Relaxed structures from a DFT study of interstitial H in InGaAs2 (P-4m2)

They can include metastable forms and reference structures, such as a clean host or a free molecule. Learned potentials proposed many of the starting structures, and made any amorphous part.

A periodic cell (As128Ga64HIn64, charge +1), relaxed in HSE06:
257
Lattice="-16.6389 0 11.8528 16.6389 0 11.8528 0 16.6389 -11.8528" pbc="T T T"
As -0.04 14.559 -10.262
Ga 2.013 14.559 -8.882
In 0 8.32 -5.926
In -0.008 12.478 -5.922
In 4.145 12.476 -5.917
In 8.298 16.616 -5.911
As 0.003 6.242 -4.331
As -4.159 10.399 -4.332
As -0.001 10.398 -4.33
As 4.157 10.396 -4.33
As -8.322 14.559 -4.335
As -4.163 14.56 -4.331
As -0.004 14.56 -4.329
As 4.154 14.559 -4.329
As 8.318 14.559 -4.308
Ga -2.077 6.238 -2.965
Ga 2.082 6.242 -2.963
Ga -2.079 10.395 -2.964
Ga 2.078 10.398 -2.961
Ga 6.238 10.402 -2.966
Ga -6.244 14.559 -2.973
Ga -2.083 14.559 -2.964
Ga 2.074 14.56 -2.96
Ga 6.225 14.559 -2.951
Ga 10.407 14.559 -2.949
As -2.075 8.317 -1.597
As 2.081 8.32 -1.594
As -6.231 12.479 -1.6
As -2.075 12.479 -1.597
As 2.083 12.478 -1.596
As 6.239 12.478 -1.594
In -8.348 12.375 -0.082
In -0.007 0.004 0.002
In 0.002 4.16 0.002
In 4.159 4.166 -0.002
In -4.156 8.301 -0.009
In 0.003 8.315 -0.001
In 4.162 8.322 -0.002
In 8.319 8.324 -0.002
In -4.152 12.44 -0.006
In 0.006 12.472 -0.002
In 4.16 12.477 0.002
In 8.318 12.48 0.002
In 12.478 12.478 0.004
As -8.714 14.559 1.352
As -4.16 2.08 1.597
As -0.003 2.081 1.597
As 4.153 2.085 1.594
As -8.32 6.234 1.595
As -4.159 6.233 1.595
As 0 6.238 1.595
As 4.16 6.242 1.594
As 8.319 6.245 1.596
As -12.486 10.395 1.594
As -8.316 10.389 1.607
As -4.138 10.381 1.595
As 0.008 10.396 1.594
As 4.164 10.399 1.595
As 8.321 10.4 1.596
As 12.479 10.4 1.597
As -12.582 14.559 1.573
As -4.036 14.559 1.559
As 0.049 14.559 1.585
As 4.176 14.56 1.592
As 8.32 14.559 1.595
As 12.465 14.559 1.594
H -7.516 14.56 2.31
Ga -6.213 10.376 2.94
Ga -6.24 2.08 2.963
Ga -2.082 2.079 2.965
Ga 2.073 2.081 2.967
Ga 6.226 2.086 2.963
Ga -6.239 6.235 2.96
Ga -2.078 6.235 2.961
Ga 2.079 6.238 2.96
Ga 6.238 6.243 2.961
Ga 10.4 6.244 2.96
Ga -14.566 10.399 2.967
Ga -10.412 10.394 2.963
Ga -2.059 10.392 2.97
Ga 2.087 10.398 2.963
Ga 6.242 10.399 2.963
Ga 10.399 10.4 2.963
Ga 14.557 10.401 2.966
Ga -10.581 14.559 2.996
Ga -1.984 14.559 2.982
Ga 2.111 14.56 2.968
Ga 6.247 14.56 2.965
Ga 10.393 14.559 2.965
Ga 14.534 14.56 2.967
Ga -5.75 14.559 3.269
As -2.085 0 4.334
As 2.07 0.001 4.334
As -6.239 4.16 4.331
As -2.08 4.159 4.332
As 2.079 4.161 4.331
As 6.237 4.162 4.33
As -10.402 8.318 4.33
As -6.239 8.318 4.332
As -2.076 8.314 4.332
As 2.078 8.316 4.326
As 6.241 8.319 4.331
As 10.4 8.32 4.332
As -14.569 12.479 4.334
As -10.413 12.478 4.332
As -2.061 12.475 4.337
As 2.087 12.478 4.33
As 6.242 12.479 4.331
As 10.398 12.479 4.332
As 14.554 12.48 4.334
As -6.217 12.439 4.374
In -8.319 0.005 5.925
In -4.163 0.002 5.927
In -0.008 0.003 5.931
In 4.145 0.004 5.936
In -8.318 4.162 5.925
In -4.159 4.16 5.925
In 0 4.16 5.926
In 4.157 4.161 5.926
In 8.316 4.16 5.923
In 12.484 4.169 5.923
In -12.482 8.319 5.927
In -8.323 8.319 5.923
In -4.155 8.311 5.923
In 0.004 8.314 5.926
In 4.156 8.31 5.917
In 8.32 8.318 5.925
In 12.48 8.32 5.925
In -8.341 12.502 5.941
In 0.019 12.475 5.935
In 4.164 12.476 5.925
In 8.32 12.475 5.925
In 12.475 12.478 5.927
In -4.111 12.458 5.971
As -12.491 2.091 7.508
As -8.321 2.083 7.522
As -4.159 2.081 7.522
As -0.001 2.082 7.523
As 4.157 2.084 7.523
As 8.319 2.076 7.511
As 12.485 2.103 7.537
As -12.478 6.241 7.521
As -8.319 6.242 7.52
As -4.159 6.237 7.522
As 0.002 6.238 7.522
As 4.161 6.239 7.521
As 8.32 6.238 7.519
As 12.48 6.243 7.522
As -8.32 10.404 7.511
As -4.154 10.376 7.538
As 0 10.393 7.522
As 4.147 10.389 7.508
As 8.317 10.397 7.522
As -4.152 14.559 7.532
As 0.002 14.559 7.523
As 4.153 14.559 7.514
Ga -14.562 2.087 8.888
Ga -10.417 2.102 8.867
Ga -6.237 2.091 8.884
Ga -2.079 2.085 8.889
Ga 2.078 2.082 8.891
Ga 6.238 2.077 8.886
Ga 10.394 2.077 8.89
Ga 14.568 2.086 8.899
Ga -10.398 6.245 8.888
Ga -6.24 6.245 8.887
Ga -2.077 6.242 8.888
Ga 2.081 6.238 8.889
Ga 6.24 6.235 8.888
Ga 10.399 6.235 8.886
Ga -6.245 10.402 8.891
Ga -2.071 10.394 8.899
Ga 2.077 10.392 8.887
Ga 6.222 10.378 8.867
Ga 10.401 10.389 8.884
Ga -2.07 14.559 8.9
Ga 2.079 14.559 8.89
Ga 6.233 14.559 8.872
As -10.441 0.017 10.222
As 6.198 12.462 10.222
As -6.231 0 10.253
As -2.075 0.001 10.256
As 2.083 0.002 10.257
As 6.239 0.002 10.259
As 10.399 0.002 10.26
As -14.559 4.163 10.258
As -10.399 4.164 10.257
As -6.24 4.164 10.258
As -2.075 4.163 10.256
As 2.082 4.16 10.258
As 6.242 4.156 10.254
As 10.398 4.157 10.256
As 14.562 4.164 10.262
As -10.397 8.324 10.255
As -6.241 8.323 10.256
As -2.077 8.316 10.262
As 2.08 8.317 10.258
As 6.239 8.315 10.257
As 10.399 8.315 10.258
As -6.24 12.478 10.26
As -2.083 12.477 10.259
As 2.066 12.475 10.25
In -12.502 0.015 11.847
In -4.151 0.04 11.846
In -8.348 0.105 11.771
In -4.155 4.179 11.844
In 4.137 12.464 11.846
In 0.007 0.008 11.851
In 4.16 0.003 11.855
In 8.318 0 11.855
In 12.478 0.002 11.856
In -8.319 4.173 11.852
In 0.003 4.165 11.852
In 4.162 4.158 11.851
In 8.319 4.156 11.851
In 12.478 4.154 11.851
In -4.161 8.326 11.851
In 0.002 8.32 11.855
In 4.159 8.313 11.85
In 8.32 8.307 11.851
In -0.007 12.476 11.855
As -4.137 2.098 13.448
As 0.009 2.084 13.447
As 4.164 2.082 13.448
As 8.321 2.08 13.448
As -4.159 6.247 13.448
As 0.001 6.242 13.448
As 4.16 6.237 13.446
As -0.003 10.399 13.45
As -8.316 2.09 13.46
Ga -6.213 2.104 14.793
Ga -2.058 2.088 14.824
Ga 2.088 2.083 14.816
Ga 6.242 2.081 14.816
Ga -2.078 6.245 14.814
Ga 2.08 6.242 14.813
Ga 6.238 6.237 14.813
As -10.412 0.002 16.184
As -6.217 0.04 16.226
As -2.061 0.004 16.19
As 2.088 0.002 16.183
As 6.242 0.001 16.184
As 10.398 0.001 16.185
As -6.239 4.162 16.185
As -2.075 4.166 16.185
As 2.078 4.164 16.179
As 6.241 4.161 16.184
As -2.079 8.321 16.185
As 2.079 8.319 16.184
In -4.111 0.021 17.823
In 0.019 0.004 17.788
In 4.164 0.004 17.778
In 0.004 4.165 17.779
In 4.157 4.17 17.77
As 0 2.087 19.374
As -2.083 0.003 22.112
As 2.066 0.005 22.103

A periodic cell (As128Ga64HIn64, charge +1), relaxed in DD-r2SCAN (8% exact exchange):
257
Lattice="-16.5781 0 11.8196 16.5781 0 11.8196 0 16.5781 -11.8196" pbc="T T T"
As -0.04 14.506 -10.229
Ga 2.005 14.506 -8.856
In -0.001 8.289 -5.909
In -0.008 12.431 -5.905
In 4.13 12.43 -5.9
In 8.267 16.555 -5.895
As 0.002 6.219 -4.315
As -4.144 10.36 -4.316
As -0.002 10.359 -4.314
As 4.141 10.358 -4.313
As -8.292 14.506 -4.319
As -4.147 14.506 -4.316
As -0.004 14.506 -4.314
As 4.139 14.506 -4.313
As 8.288 14.506 -4.292
Ga -2.07 6.215 -2.957
Ga 2.073 6.218 -2.954
Ga -2.072 10.357 -2.956
Ga 2.069 10.359 -2.952
Ga 6.214 10.364 -2.957
Ga -6.221 14.506 -2.966
Ga -2.076 14.506 -2.956
Ga 2.066 14.506 -2.952
Ga 6.202 14.506 -2.942
Ga 10.369 14.506 -2.94
As -2.069 8.286 -1.596
As 2.073 8.289 -1.593
As -6.207 12.434 -1.6
As -2.068 12.433 -1.596
As 2.074 12.432 -1.595
As 6.215 12.431 -1.592
In -8.315 12.329 -0.08
In -0.007 0.004 0.003
In 0.001 4.144 0.002
In 4.143 4.151 -0.002
In -4.141 8.271 -0.008
In 0.002 8.285 0
In 4.146 8.291 -0.002
In 8.288 8.293 -0.001
In -4.137 12.395 -0.006
In 0.005 12.426 -0.002
In 4.144 12.431 0.002
In 8.286 12.434 0.003
In 12.432 12.432 0.004
As -8.679 14.505 1.355
As -4.146 2.072 1.597
As -0.003 2.073 1.597
As 4.139 2.077 1.594
As -8.29 6.211 1.595
As -4.145 6.21 1.595
As 0 6.215 1.594
As 4.144 6.219 1.593
As 8.288 6.222 1.595
As -4.123 10.344 1.594
As -12.44 10.356 1.594
As -8.286 10.351 1.608
As 0.008 10.358 1.594
As 4.148 10.36 1.595
As 8.289 10.362 1.595
As 12.432 10.362 1.597
As -12.536 14.506 1.573
As -4.027 14.506 1.559
As 0.046 14.506 1.584
As 4.159 14.506 1.592
As 8.288 14.506 1.595
As 12.419 14.506 1.594
H -7.483 14.505 2.313
Ga -6.19 10.338 2.933
Ga -6.218 2.072 2.955
Ga -2.075 2.072 2.957
Ga 2.065 2.073 2.959
Ga 6.204 2.078 2.955
Ga -6.217 6.213 2.952
Ga -2.071 6.212 2.953
Ga 2.071 6.215 2.953
Ga 6.214 6.219 2.953
Ga 10.361 6.221 2.952
Ga -14.513 10.36 2.959
Ga -10.374 10.355 2.955
Ga -2.052 10.354 2.962
Ga 2.079 10.359 2.956
Ga 6.218 10.361 2.956
Ga 10.36 10.361 2.955
Ga 14.503 10.362 2.957
Ga -10.542 14.506 2.988
Ga -1.98 14.506 2.973
Ga 2.101 14.506 2.96
Ga 6.223 14.506 2.957
Ga 10.354 14.506 2.957
Ga 14.481 14.506 2.959
Ga -5.742 14.506 3.252
As -2.078 0 4.318
As 2.062 0 4.319
As -6.217 4.145 4.316
As -2.072 4.143 4.317
As 2.071 4.145 4.316
As 6.214 4.146 4.315
As -10.364 8.287 4.315
As -6.217 8.287 4.317
As -2.069 8.283 4.317
As 2.069 8.286 4.311
As 6.217 8.288 4.315
As 10.361 8.289 4.316
As -14.516 12.433 4.319
As -10.374 12.432 4.316
As -2.055 12.43 4.321
As 2.079 12.432 4.315
As 6.219 12.433 4.316
As 10.359 12.433 4.316
As 14.5 12.434 4.318
As -6.197 12.395 4.356
In -8.289 0.005 5.909
In -4.149 0.002 5.91
In -0.008 0.002 5.915
In 4.13 0.003 5.92
In -8.289 4.147 5.909
In -4.145 4.145 5.908
In -0.001 4.145 5.91
In 4.141 4.145 5.91
In 8.285 4.145 5.907
In 12.438 4.153 5.907
In -12.437 8.288 5.91
In -8.293 8.288 5.907
In -4.141 8.28 5.907
In 0.003 8.284 5.91
In 4.14 8.279 5.901
In 8.289 8.287 5.908
In 12.433 8.289 5.908
In 0.018 12.43 5.919
In 4.148 12.43 5.909
In 8.289 12.429 5.909
In 12.429 12.432 5.91
In -8.311 12.456 5.925
In -4.098 12.413 5.953
As -12.446 2.083 7.491
As -8.292 2.075 7.505
As -4.144 2.073 7.504
As -0.002 2.074 7.506
As 4.141 2.076 7.506
As 8.288 2.068 7.494
As 12.438 2.094 7.52
As -12.433 6.218 7.505
As -8.289 6.219 7.503
As -4.144 6.214 7.505
As 0.002 6.215 7.505
As 4.145 6.216 7.505
As 8.289 6.215 7.503
As 12.434 6.22 7.505
As -4.14 10.339 7.52
As -8.291 10.365 7.494
As -0.001 10.355 7.505
As 4.132 10.351 7.491
As 8.286 10.359 7.505
As -4.138 14.506 7.515
As 0.002 14.506 7.506
As 4.138 14.506 7.498
Ga -10.379 2.093 8.843
Ga 6.199 10.341 8.842
Ga 6.211 14.506 8.849
Ga -14.509 2.079 8.863
Ga -6.215 2.083 8.859
Ga -2.072 2.077 8.864
Ga 2.069 2.074 8.867
Ga 6.215 2.069 8.862
Ga 10.355 2.069 8.866
Ga 14.514 2.078 8.875
Ga -10.361 6.222 8.864
Ga -6.218 6.222 8.862
Ga -2.07 6.219 8.863
Ga 2.073 6.215 8.865
Ga 6.217 6.212 8.864
Ga 10.36 6.212 8.862
Ga -6.223 10.364 8.866
Ga -2.064 10.356 8.875
Ga 2.069 10.354 8.863
Ga 10.363 10.35 8.859
Ga -2.063 14.506 8.876
Ga 2.071 14.506 8.866
As -10.4 0.016 10.192
As -6.207 0 10.22
As -2.068 0.001 10.223
As 2.074 0.001 10.224
As 6.216 0.002 10.227
As 10.36 0.002 10.229
As -14.506 4.147 10.226
As -10.362 4.148 10.225
As -6.218 4.149 10.226
As -2.068 4.147 10.224
As 2.073 4.145 10.226
As 6.218 4.14 10.223
As 10.359 4.142 10.224
As 14.507 4.148 10.23
As -10.36 8.293 10.223
As -6.219 8.292 10.224
As -2.071 8.286 10.23
As 2.071 8.287 10.226
As 6.216 8.285 10.225
As 10.36 8.285 10.226
As -6.218 12.432 10.229
As -2.076 12.431 10.228
As 2.059 12.429 10.219
As 6.177 12.417 10.191
In -8.315 0.104 11.74
In -12.456 0.015 11.814
In -4.137 0.038 11.813
In 0.006 0.007 11.818
In 4.144 0.002 11.822
In 8.287 0 11.823
In 12.432 0.001 11.824
In 0.002 4.149 11.82
In 4.146 4.143 11.818
In 8.288 4.14 11.818
In 12.432 4.139 11.818
In -8.289 4.157 11.819
In -4.141 4.163 11.811
In -4.146 8.295 11.818
In 0.001 8.289 11.822
In 4.143 8.283 11.818
In 8.289 8.276 11.819
In -0.007 12.43 11.822
In 4.122 12.419 11.814
As -8.285 2.083 13.428
As -4.123 2.09 13.414
As 0.008 2.075 13.413
As 4.148 2.073 13.414
As 8.289 2.072 13.415
As -4.145 6.223 13.415
As 0 6.218 13.414
As 4.144 6.214 13.413
As -0.003 10.36 13.416
Ga -6.19 2.096 14.753
Ga -2.052 2.079 14.782
Ga 2.079 2.074 14.775
Ga 6.219 2.073 14.775
Ga -2.071 6.222 14.773
Ga 2.071 6.218 14.772
Ga 6.215 6.214 14.772
As -10.374 0.001 16.136
As -2.054 0.004 16.141
As 2.079 0.002 16.134
As 6.219 0.001 16.135
As 10.359 0 16.136
As -6.216 4.146 16.136
As 2.07 4.148 16.131
As 6.217 4.145 16.135
As -2.069 4.15 16.136
As -2.072 8.29 16.136
As 2.071 8.288 16.135
As -6.196 0.038 16.175
In 0.018 0.004 17.739
In 4.148 0.004 17.728
In 0.003 4.149 17.73
In 4.141 4.154 17.721
In -4.098 0.02 17.773
As -0.001 2.079 19.324
As -2.076 0.003 22.047
As 2.059 0.004 22.038

A periodic cell (As128Ga64HIn64, charge +1), relaxed in r2SCAN:
257
Lattice="-16.6122 0 11.8448 16.6122 0 11.8448 0 16.6122 -11.8448" pbc="T T T"
As -0.04 14.536 -10.25
Ga 2.01 14.536 -8.875
In -0.001 8.306 -5.922
In -0.008 12.457 -5.917
In 4.138 12.456 -5.912
In 8.284 16.589 -5.906
As 0.002 6.231 -4.323
As -4.153 10.381 -4.324
As -0.002 10.381 -4.322
As 4.149 10.379 -4.321
As -8.309 14.536 -4.327
As -4.156 14.536 -4.324
As -0.004 14.536 -4.322
As 4.147 14.536 -4.321
As 8.304 14.536 -4.299
Ga -2.074 6.228 -2.963
Ga 2.077 6.231 -2.961
Ga -2.077 10.378 -2.962
Ga 2.073 10.38 -2.959
Ga 6.227 10.385 -2.963
Ga -6.234 14.536 -2.972
Ga -2.08 14.536 -2.963
Ga 2.07 14.536 -2.958
Ga 6.215 14.536 -2.948
Ga 10.39 14.536 -2.946
As -2.073 8.303 -1.6
As 2.077 8.306 -1.597
As -6.219 12.459 -1.605
As -2.072 12.459 -1.601
As 2.078 12.458 -1.599
As 6.228 12.457 -1.596
In -8.331 12.354 -0.08
In -0.006 0.004 0.003
In 0.001 4.153 0.002
In 4.152 4.159 -0.002
In -4.149 8.288 -0.008
In 0.002 8.302 0
In 4.154 8.308 -0.001
In 8.305 8.31 -0.001
In -4.145 12.421 -0.006
In 0.005 12.452 -0.001
In 4.152 12.457 0.003
In 8.304 12.459 0.003
In 12.457 12.458 0.004
As -8.698 14.536 1.357
As -4.154 2.076 1.601
As -0.003 2.077 1.601
As 4.147 2.081 1.599
As -8.308 6.224 1.6
As -4.153 6.223 1.599
As 0 6.228 1.599
As 4.152 6.232 1.598
As 8.305 6.235 1.6
As -12.465 10.378 1.599
As -8.303 10.372 1.613
As -4.131 10.365 1.599
As 0.008 10.379 1.598
As 4.156 10.381 1.599
As 8.306 10.383 1.6
As 12.458 10.383 1.601
As -12.561 14.536 1.578
As -4.037 14.536 1.564
As 0.046 14.536 1.589
As 4.167 14.536 1.597
As 8.305 14.536 1.599
As 12.445 14.536 1.599
H -7.491 14.536 2.312
Ga -6.203 10.359 2.94
Ga -6.231 2.076 2.962
Ga -2.079 2.076 2.964
Ga 2.069 2.077 2.966
Ga 6.217 2.082 2.962
Ga -6.23 6.225 2.958
Ga -2.075 6.225 2.96
Ga 2.075 6.228 2.959
Ga 6.227 6.232 2.959
Ga 10.382 6.234 2.958
Ga -14.543 10.382 2.966
Ga -10.396 10.377 2.962
Ga -2.056 10.375 2.969
Ga 2.083 10.381 2.962
Ga 6.231 10.382 2.962
Ga 10.382 10.383 2.962
Ga 14.533 10.383 2.964
Ga -10.562 14.536 2.996
Ga -1.986 14.536 2.98
Ga 2.105 14.536 2.967
Ga 6.236 14.536 2.964
Ga 10.376 14.536 2.963
Ga 14.511 14.536 2.965
Ga -5.761 14.536 3.255
As -2.082 0 4.326
As 2.067 0 4.327
As -6.23 4.153 4.324
As -2.077 4.152 4.325
As 2.075 4.154 4.324
As 6.226 4.154 4.323
As -10.386 8.304 4.323
As -6.229 8.304 4.325
As -2.073 8.3 4.325
As 2.074 8.303 4.319
As 6.23 8.305 4.324
As 10.382 8.306 4.324
As -14.546 12.459 4.327
As -10.396 12.457 4.325
As -2.059 12.455 4.33
As 2.083 12.457 4.323
As 6.232 12.458 4.324
As 10.381 12.459 4.324
As 14.531 12.459 4.326
As -6.21 12.421 4.364
In -8.306 0.005 5.921
In -4.157 0.002 5.922
In -0.008 0.002 5.927
In 4.138 0.003 5.933
In -8.306 4.155 5.921
In -4.153 4.154 5.921
In -0.001 4.153 5.923
In 4.149 4.154 5.923
In 8.302 4.153 5.92
In 12.463 4.162 5.92
In -12.463 8.305 5.923
In -8.31 8.306 5.92
In -4.149 8.297 5.92
In 0.003 8.301 5.923
In 4.149 8.296 5.914
In 8.306 8.304 5.921
In 12.459 8.305 5.921
In -8.328 12.482 5.938
In 0.018 12.455 5.932
In 4.157 12.455 5.922
In 8.306 12.454 5.921
In 12.455 12.457 5.922
In -4.106 12.44 5.965
As -12.472 2.087 7.508
As -8.309 2.079 7.522
As -4.153 2.078 7.521
As -0.002 2.078 7.523
As 4.149 2.08 7.523
As 8.304 2.073 7.512
As 12.463 2.098 7.537
As -12.459 6.231 7.522
As -8.306 6.232 7.52
As -4.153 6.227 7.522
As 0.002 6.228 7.522
As 4.153 6.228 7.522
As 8.306 6.227 7.52
As 12.46 6.232 7.522
As -8.308 10.386 7.512
As -4.149 10.361 7.537
As -0.001 10.376 7.522
As 4.14 10.372 7.508
As 8.304 10.38 7.522
As -4.146 14.536 7.532
As 0.002 14.536 7.523
As 4.147 14.536 7.515
Ga -14.539 2.083 8.882
Ga -10.4 2.097 8.861
Ga -6.228 2.087 8.878
Ga -2.077 2.081 8.883
Ga 2.073 2.079 8.886
Ga 6.227 2.074 8.881
Ga 10.376 2.073 8.885
Ga 14.543 2.081 8.893
Ga -10.383 6.235 8.883
Ga -6.231 6.235 8.881
Ga -2.074 6.231 8.882
Ga 2.077 6.228 8.884
Ga 6.23 6.225 8.883
Ga 10.382 6.224 8.881
Ga -6.236 10.386 8.885
Ga -2.069 10.378 8.893
Ga 2.073 10.376 8.882
Ga 6.212 10.362 8.861
Ga 10.384 10.372 8.878
Ga -2.067 14.536 8.895
Ga 2.076 14.536 8.885
Ga 6.224 14.536 8.868
As -10.422 0.017 10.212
As -6.219 0 10.24
As -2.072 0 10.244
As 2.078 0.001 10.246
As 6.228 0.002 10.248
As 10.381 0.002 10.25
As 6.231 4.149 10.244
As -14.536 4.155 10.247
As -10.383 4.157 10.246
As -6.23 4.157 10.246
As -2.073 4.156 10.245
As 2.077 4.153 10.247
As 10.38 4.15 10.245
As -10.382 8.31 10.244
As -6.232 8.309 10.245
As 2.076 8.304 10.247
As 6.229 8.302 10.246
As 10.382 8.302 10.246
As 6.191 12.442 10.212
As -6.231 12.457 10.25
As -2.08 12.457 10.249
As 2.063 12.455 10.24
As 14.537 4.156 10.251
As -2.075 8.303 10.251
In -12.481 0.015 11.839
In -4.145 0.038 11.839
In 0.005 0.007 11.843
In 4.152 0.002 11.847
In 8.304 0 11.848
In 12.457 0.001 11.849
In -8.331 0.105 11.764
In 8.305 4.149 11.844
In 12.457 4.147 11.844
In -8.306 4.165 11.844
In -4.149 4.171 11.836
In 0.002 4.158 11.845
In 4.154 4.151 11.843
In -4.155 8.312 11.843
In 0.001 8.306 11.847
In 4.152 8.3 11.843
In 8.306 8.294 11.844
In 4.131 12.444 11.839
In -0.007 12.455 11.848
As -4.131 2.095 13.443
As 0.008 2.08 13.443
As 4.156 2.078 13.444
As 8.306 2.076 13.445
As -4.153 6.236 13.444
As -0.001 6.231 13.444
As 4.152 6.227 13.443
As -0.003 10.382 13.446
As -8.303 2.087 13.457
Ga -6.203 2.1 14.785
Ga -2.056 2.084 14.813
Ga 2.083 2.079 14.807
Ga 6.231 2.077 14.807
Ga -2.075 6.234 14.804
Ga 2.075 6.231 14.804
Ga 6.227 6.227 14.804
As -10.396 0.002 16.17
As -6.21 0.039 16.209
As -2.059 0.004 16.175
As 2.083 0.002 16.168
As 6.231 0.001 16.169
As 10.381 0 16.169
As -6.229 4.155 16.17
As -2.073 4.159 16.17
As 2.074 4.156 16.164
As 6.23 4.154 16.168
As -2.077 8.307 16.17
As 2.075 8.305 16.169
In -4.106 0.019 17.81
In 0.018 0.004 17.777
In 4.157 0.004 17.766
In 0.003 4.158 17.768
In 4.149 4.163 17.759
As -0.001 2.083 19.367
As -2.08 0.003 22.094
As 2.063 0.004 22.085
